Relaxed structures from a DFT study of SiH3OC(CH3)(CHC(CH3)(O)) adsorbed on Co/Si-terminated CoSi2(110)

They can include metastable forms and reference structures, such as a clean host or a free molecule. Learned potentials proposed many of the starting structures, and made any amorphous part.

A slab (C5Co30H10O2Si61), relaxed in rev-vdW-DF2 with the first 54 atoms held:
108
Lattice="11.3475 0 0 -3.7825 10.6985 0 0 0 25" pbc="T T F"
Co 0 0 6
Si 6.935 0.446 6
Si 9.456 1.337 6
Co 5.043 1.783 6
Si 0.63 2.229 6
Si 3.152 3.12 6
Co -1.261 3.566 6
Si 5.674 4.012 6
Si 8.195 4.904 6
Co 3.783 5.349 6
Si -0.63 5.795 6
Si 1.891 6.687 6
Co -2.522 7.132 6
Si 4.413 7.578 6
Si 6.935 8.47 6
Co 2.522 8.915 6
Si -1.891 9.361 6
Si 0.63 10.253 6
Si 1.261 0.446 7.891
Co 8.195 0.892 7.891
Si 3.783 1.337 7.891
Si 6.304 2.229 7.891
Co 1.891 2.675 7.891
Si 8.826 3.12 7.891
Si 0 4.012 7.891
Co 6.935 4.458 7.891
Si 2.522 4.904 7.891
Si 5.043 5.795 7.891
Co 0.63 6.241 7.891
Si 7.565 6.687 7.891
Si -1.261 7.578 7.891
Co 5.674 8.024 7.891
Si 1.261 8.47 7.891
Si 3.782 9.361 7.891
Co -0.63 9.807 7.891
Si 6.304 10.253 7.891
Co 0 0 9.783
Si 6.935 0.446 9.783
Si 9.456 1.337 9.783
Co 5.043 1.783 9.783
Si 0.63 2.229 9.783
Si 3.152 3.12 9.783
Co -1.261 3.566 9.783
Si 5.674 4.012 9.783
Si 8.195 4.904 9.783
Co 3.783 5.349 9.783
Si -0.63 5.795 9.783
Si 1.891 6.687 9.783
Co -2.522 7.132 9.783
Si 4.413 7.578 9.783
Si 6.935 8.47 9.783
Co 2.522 8.915 9.783
Si -1.891 9.361 9.783
Si 0.63 10.253 9.783
Co 6.913 4.463 11.605
Co 0.633 6.246 11.587
Co 5.698 8.02 11.609
Co -0.635 9.778 11.646
Si 1.261 0.404 11.699
Co 8.214 0.911 11.719
Si 3.768 1.308 11.667
Si 6.287 2.253 11.677
Co 1.866 2.678 11.742
Si 8.822 3.189 11.735
Si -0.045 4.049 11.748
Si 2.519 4.938 11.683
Si 5.036 5.807 11.693
Si 7.585 6.676 11.694
Si -1.275 7.55 11.694
Si 1.278 8.464 11.694
Si 3.805 9.333 11.673
Si 6.327 10.232 11.695
Si 6.798 0.377 13.391
Si 3.282 3.22 13.428
Si 9.486 1.428 13.495
Co 5.016 1.776 13.531
Si 0.552 2.215 13.481
Si -1.901 9.288 13.539
Si 5.689 4.042 13.585
Si 8.008 4.879 13.582
Co 3.781 5.428 13.551
Si -0.506 5.893 13.553
Si 1.819 6.656 13.558
Co 8.851 7.031 13.582
Si 4.533 7.646 13.574
Si 6.949 8.368 13.563
Co 2.553 8.866 13.553
Si 0.613 10.224 13.557
Co 7.565 10.652 13.564
Co 10.011 3.742 13.729
O 0.923 2.667 15.107
C 9.577 1.335 15.435
O 10.724 0.411 15.607
C -0.173 3.416 15.558
C 9.907 2.805 15.66
H 1.036 5.141 16.032
H 7.542 1.496 16.136
H 4.395 10.525 16.095
C 8.433 0.874 16.311
H 9.172 3.346 16.264
C 0.236 4.532 16.474
H 1.741 0.121 16.551
H -0.615 5.179 16.725
Si 0.334 0.285 16.994
H 8.704 0.965 17.379
H 0.628 4.082 17.403
H 0.145 1.502 17.832
H 7.451 9.786 17.76

A slab (C5Co30H10O2Si61), relaxed in rev-vdW-DF2 with the first 54 atoms held:
108
Lattice="11.3475 0 0 -3.7825 10.6985 0 0 0 25" pbc="T T F"
Co 0 0 6
Si 6.935 0.446 6
Si 9.456 1.337 6
Co 5.043 1.783 6
Si 0.63 2.229 6
Si 3.152 3.12 6
Co -1.261 3.566 6
Si 5.674 4.012 6
Si 8.195 4.904 6
Co 3.783 5.349 6
Si -0.63 5.795 6
Si 1.891 6.687 6
Co -2.522 7.132 6
Si 4.413 7.578 6
Si 6.935 8.47 6
Co 2.522 8.915 6
Si -1.891 9.361 6
Si 0.63 10.253 6
Si 1.261 0.446 7.891
Co 8.195 0.892 7.891
Si 3.783 1.337 7.891
Si 6.304 2.229 7.891
Co 1.891 2.675 7.891
Si 8.826 3.12 7.891
Si 0 4.012 7.891
Co 6.935 4.458 7.891
Si 2.522 4.904 7.891
Si 5.043 5.795 7.891
Co 0.63 6.241 7.891
Si 7.565 6.687 7.891
Si -1.261 7.578 7.891
Co 5.674 8.024 7.891
Si 1.261 8.47 7.891
Si 3.782 9.361 7.891
Co -0.63 9.807 7.891
Si 6.304 10.253 7.891
Co 0 0 9.783
Si 6.935 0.446 9.783
Si 9.456 1.337 9.783
Co 5.043 1.783 9.783
Si 0.63 2.229 9.783
Si 3.152 3.12 9.783
Co -1.261 3.566 9.783
Si 5.674 4.012 9.783
Si 8.195 4.904 9.783
Co 3.783 5.349 9.783
Si -0.63 5.795 9.783
Si 1.891 6.687 9.783
Co -2.522 7.132 9.783
Si 4.413 7.578 9.783
Si 6.935 8.47 9.783
Co 2.522 8.915 9.783
Si -1.891 9.361 9.783
Si 0.63 10.253 9.783
Co 8.23 0.896 11.591
Si 2.496 4.92 11.641
Si 5.075 5.851 11.602
Co 0.644 6.276 11.639
Co 5.676 8.058 11.632
Co -0.684 9.806 11.594
Si 1.214 0.413 11.74
Si 3.812 1.285 11.737
Si 8.85 3.103 11.682
Si 0.02 4.041 11.655
Si 7.562 6.672 11.654
Si -1.282 7.567 11.687
Si 1.245 8.519 11.684
Si 3.766 9.389 11.697
Si 6.329 10.265 11.712
Si 6.298 2.154 11.759
Co 1.906 2.65 11.752
Co 6.887 4.415 11.791
Si 3.292 3.225 13.423
Si 8.346 4.916 13.444
Co 3.835 5.467 13.391
Si 0.618 2.119 13.545
Co -1.192 3.544 13.51
Si -0.597 5.782 13.53
Si 1.945 6.814 13.498
Co 8.807 7.109 13.538
Si 7.173 0.499 13.594
Si 9.444 1.35 13.595
Si 5.593 3.91 13.597
Si 4.361 7.693 13.567
Si 6.882 8.341 13.557
Co 2.458 9.092 13.573
Si -1.886 9.311 13.567
Si 0.395 10.094 13.606
Co 5.107 1.488 13.701
Co 7.509 10.595 13.722
H 6.603 9.7 14.657
O 1.663 1.943 15.078
C 2.909 2.752 15.258
O 5.799 3.695 15.289
C 4.113 1.875 15.523
C 5.459 2.35 15.581
Si 0.875 0.454 15.693
H 1.775 4.427 16.025
H 3.925 0.972 16.115
H 7.462 1.884 16.242
C 2.639 3.807 16.309
H 3.52 4.457 16.413
H -1.816 10.425 16.42
C 6.422 1.757 16.573
H 6.223 0.689 16.736
H -0.027 0.963 16.783
H 2.439 3.334 17.286
H 6.304 2.291 17.533

A slab (C5Co30H10O2Si61), relaxed in rev-vdW-DF2 with the first 54 atoms held:
108
Lattice="11.3475 0 0 -3.7825 10.6985 0 0 0 25" pbc="T T F"
Co 0 0 6
Si 6.935 0.446 6
Si 9.456 1.337 6
Co 5.043 1.783 6
Si 0.63 2.229 6
Si 3.152 3.12 6
Co -1.261 3.566 6
Si 5.674 4.012 6
Si 8.195 4.904 6
Co 3.783 5.349 6
Si -0.63 5.795 6
Si 1.891 6.687 6
Co -2.522 7.132 6
Si 4.413 7.578 6
Si 6.935 8.47 6
Co 2.522 8.915 6
Si -1.891 9.361 6
Si 0.63 10.253 6
Si 1.261 0.446 7.891
Co 8.195 0.892 7.891
Si 3.783 1.337 7.891
Si 6.304 2.229 7.891
Co 1.891 2.675 7.891
Si 8.826 3.12 7.891
Si 0 4.012 7.891
Co 6.935 4.458 7.891
Si 2.522 4.904 7.891
Si 5.043 5.795 7.891
Co 0.63 6.241 7.891
Si 7.565 6.687 7.891
Si -1.261 7.578 7.891
Co 5.674 8.024 7.891
Si 1.261 8.47 7.891
Si 3.782 9.361 7.891
Co -0.63 9.807 7.891
Si 6.304 10.253 7.891
Co 0 0 9.783
Si 6.935 0.446 9.783
Si 9.456 1.337 9.783
Co 5.043 1.783 9.783
Si 0.63 2.229 9.783
Si 3.152 3.12 9.783
Co -1.261 3.566 9.783
Si 5.674 4.012 9.783
Si 8.195 4.904 9.783
Co 3.783 5.349 9.783
Si -0.63 5.795 9.783
Si 1.891 6.687 9.783
Co -2.522 7.132 9.783
Si 4.413 7.578 9.783
Si 6.935 8.47 9.783
Co 2.522 8.915 9.783
Si -1.891 9.361 9.783
Si 0.63 10.253 9.783
Co 8.197 0.887 11.633
Co 1.889 2.646 11.639
Si 8.793 3.114 11.63
Co 6.958 4.505 11.627
Co 5.668 8.011 11.624
Co -0.621 9.802 11.593
Si 1.248 0.423 11.685
Si 3.808 1.341 11.709
Si 6.304 2.26 11.683
Si 0.002 3.982 11.681
Si 2.511 4.887 11.694
Si 5.037 5.799 11.683
Si 1.269 8.477 11.713
Si 3.796 9.354 11.666
Si 6.317 10.234 11.692
Co 0.608 6.238 11.755
Si 7.607 6.738 11.777
Si -1.292 7.59 11.769
Si 6.962 0.527 13.545
Si 0.573 2.17 13.502
Si 3.132 3.133 13.517
Co 9.987 3.466 13.47
Co 3.821 5.338 13.522
Si -0.768 5.673 13.486
Co 2.577 9.022 13.51
Si -1.77 9.481 13.51
Si 0.611 10.288 13.546
Si 9.482 1.237 13.556
Co 5.07 1.834 13.569
Si 5.747 4.039 13.561
Si 8.162 4.937 13.578
Si 1.946 6.744 13.569
Si 4.401 7.595 13.607
Si 6.775 8.41 13.592
Co 7.583 10.588 13.578
Co -2.552 7.298 13.792
O 1.181 6.774 15.077
C -0.116 6.162 15.245
C -1.139 7.252 15.522
H -0.686 8.245 15.584
H 0.819 4.382 15.997
C -2.409 7.129 16.1
C 0.013 5.07 16.294
H 5.9 6.051 16.331
H -0.918 4.501 16.404
H -2.683 9.257 16.385
O 8.502 5.896 16.51
H 7.198 8.299 16.68
C 8.294 8.305 16.787
H 7.004 4.005 17.153
Si 7.005 5.489 17.157
H 0.272 5.518 17.268
H -2.814 8.26 17.864
H 6.914 6.014 18.551

A slab (C5Co30H10O2Si61), relaxed in rev-vdW-DF2 with the first 54 atoms held:
108
Lattice="11.3475 0 0 -3.7825 10.6985 0 0 0 25" pbc="T T F"
Co 0 0 6
Si 6.935 0.446 6
Si 9.456 1.337 6
Co 5.043 1.783 6
Si 0.63 2.229 6
Si 3.152 3.12 6
Co -1.261 3.566 6
Si 5.674 4.012 6
Si 8.195 4.904 6
Co 3.783 5.349 6
Si -0.63 5.795 6
Si 1.891 6.687 6
Co -2.522 7.132 6
Si 4.413 7.578 6
Si 6.935 8.47 6
Co 2.522 8.915 6
Si -1.891 9.361 6
Si 0.63 10.253 6
Si 1.261 0.446 7.891
Co 8.195 0.892 7.891
Si 3.783 1.337 7.891
Si 6.304 2.229 7.891
Co 1.891 2.675 7.891
Si 8.826 3.12 7.891
Si 0 4.012 7.891
Co 6.935 4.458 7.891
Si 2.522 4.904 7.891
Si 5.043 5.795 7.891
Co 0.63 6.241 7.891
Si 7.565 6.687 7.891
Si -1.261 7.578 7.891
Co 5.674 8.024 7.891
Si 1.261 8.47 7.891
Si 3.782 9.361 7.891
Co -0.63 9.807 7.891
Si 6.304 10.253 7.891
Co 0 0 9.783
Si 6.935 0.446 9.783
Si 9.456 1.337 9.783
Co 5.043 1.783 9.783
Si 0.63 2.229 9.783
Si 3.152 3.12 9.783
Co -1.261 3.566 9.783
Si 5.674 4.012 9.783
Si 8.195 4.904 9.783
Co 3.783 5.349 9.783
Si -0.63 5.795 9.783
Si 1.891 6.687 9.783
Co -2.522 7.132 9.783
Si 4.413 7.578 9.783
Si 6.935 8.47 9.783
Co 2.522 8.915 9.783
Si -1.891 9.361 9.783
Si 0.63 10.253 9.783
Si 1.297 0.447 11.645
Co 1.87 2.674 11.627
Co 6.92 4.459 11.65
Co 0.63 6.238 11.598
Co 8.202 0.91 11.735
Si 3.775 1.348 11.694
Si 6.284 2.218 11.712
Si 8.853 3.139 11.742
Si -0.022 4.019 11.729
Si 2.507 4.898 11.673
Si 5.023 5.826 11.667
Si 7.574 6.684 11.689
Si -1.261 7.554 11.695
Co 5.684 8.021 11.659
Si 1.27 8.459 11.675
Si 3.796 9.362 11.671
Co -0.601 9.793 11.657
Si 6.314 10.231 11.677
Si 5.581 4.065 13.427
Si 9.62 1.349 13.464
Si 8.146 4.828 13.515
Co 3.731 5.347 13.521
Si 1.859 6.696 13.547
Si 4.368 7.57 13.519
Si 7.021 8.45 13.513
Co 2.504 8.918 13.508
Si -1.851 9.281 13.533
Co -3.677 10.669 13.477
Si 6.884 0.428 13.552
Co 5.006 1.911 13.647
Si 0.674 2.232 13.583
Si 3.04 3.139 13.576
Si -0.48 5.867 13.584
Co 8.86 7.028 13.582
Si 0.639 10.343 13.554
Co -1.22 3.696 13.66
O 6.868 4.041 14.692
C 6.313 2.628 15.079
C 7.327 1.486 15.164
C 8.854 1.64 15.249
O 9.315 3.021 15.537
H 6.985 0.883 16.024
H 5.335 10.336 15.994
C 9.426 0.66 16.262
H 10.527 0.684 16.268
H 4.871 3.717 16.292
C 5.593 2.894 16.39
H 5.043 1.994 16.701
H -1.626 5.157 16.79
Si 9.745 3.691 17.021
H 6.323 3.153 17.179
H 9.047 0.87 17.279
H -0.248 3.228 17.432
H 8.741 3.295 18.052

A slab (C5Co30H10O2Si61), relaxed in rev-vdW-DF2 with the first 54 atoms held:
108
Lattice="11.3475 0 0 -3.7825 10.6985 0 0 0 25" pbc="T T F"
Co 0 0 6
Si 6.935 0.446 6
Si 9.456 1.337 6
Co 5.043 1.783 6
Si 0.63 2.229 6
Si 3.152 3.12 6
Co -1.261 3.566 6
Si 5.674 4.012 6
Si 8.195 4.904 6
Co 3.783 5.349 6
Si -0.63 5.795 6
Si 1.891 6.687 6
Co -2.522 7.132 6
Si 4.413 7.578 6
Si 6.935 8.47 6
Co 2.522 8.915 6
Si -1.891 9.361 6
Si 0.63 10.253 6
Si 1.261 0.446 7.891
Co 8.195 0.892 7.891
Si 3.783 1.337 7.891
Si 6.304 2.229 7.891
Co 1.891 2.675 7.891
Si 8.826 3.12 7.891
Si 0 4.012 7.891
Co 6.935 4.458 7.891
Si 2.522 4.904 7.891
Si 5.043 5.795 7.891
Co 0.63 6.241 7.891
Si 7.565 6.687 7.891
Si -1.261 7.578 7.891
Co 5.674 8.024 7.891
Si 1.261 8.47 7.891
Si 3.782 9.361 7.891
Co -0.63 9.807 7.891
Si 6.304 10.253 7.891
Co 0 0 9.783
Si 6.935 0.446 9.783
Si 9.456 1.337 9.783
Co 5.043 1.783 9.783
Si 0.63 2.229 9.783
Si 3.152 3.12 9.783
Co -1.261 3.566 9.783
Si 5.674 4.012 9.783
Si 8.195 4.904 9.783
Co 3.783 5.349 9.783
Si -0.63 5.795 9.783
Si 1.891 6.687 9.783
Co -2.522 7.132 9.783
Si 4.413 7.578 9.783
Si 6.935 8.47 9.783
Co 2.522 8.915 9.783
Si -1.891 9.361 9.783
Si 0.63 10.253 9.783
Co 8.191 0.884 11.592
Co 6.947 4.453 11.599
Si 5.069 5.803 11.647
Co 5.637 8.051 11.6
Si 1.253 0.437 11.684
Si 3.796 1.351 11.679
Si 6.306 2.229 11.681
Co 1.89 2.66 11.673
Si 8.826 3.107 11.683
Si -0.002 4.006 11.683
Si 2.539 4.878 11.678
Si 7.528 6.695 11.666
Si -1.279 7.57 11.685
Co -0.599 9.791 11.704
Si 6.3 10.26 11.692
Co 0.662 6.255 11.773
Si 1.315 8.472 11.784
Si 3.736 9.373 11.769
Si -0.808 5.746 13.43
Si -2.016 9.33 13.442
Si 7.039 0.536 13.55
Si 0.573 2.212 13.498
Si 3.227 3.147 13.506
Co 10.057 3.542 13.548
Si 5.753 4.018 13.543
Co 3.864 5.35 13.489
Co 8.734 7.125 13.529
Si 4.472 7.581 13.529
Si 0.692 10.324 13.469
Si 9.376 1.308 13.568
Co 5.076 1.787 13.567
Si 8.11 4.863 13.585
Si 2.004 6.673 13.571
Si 6.814 8.452 13.591
Co 7.534 10.695 13.559
Co 2.516 9.004 13.841
O 1.343 6.771 15.158
C 1.454 8.149 15.464
H -0.69 8.351 15.588
C 2.768 8.543 15.924
H 3.512 7.748 16.005
C 0.206 8.621 16.165
H 8.802 0.176 16.306
H 0.21 9.699 16.36
C 3.182 9.779 16.424
H 7.483 2.303 16.519
O 6.083 0.069 16.623
H 5.222 9.137 16.629
H 5.029 2.329 16.811
C 4.593 10.009 16.845
H 0.147 8.083 17.129
Si 6.306 1.662 17.159
H 4.637 10.231 17.925
H 6.497 1.592 18.638
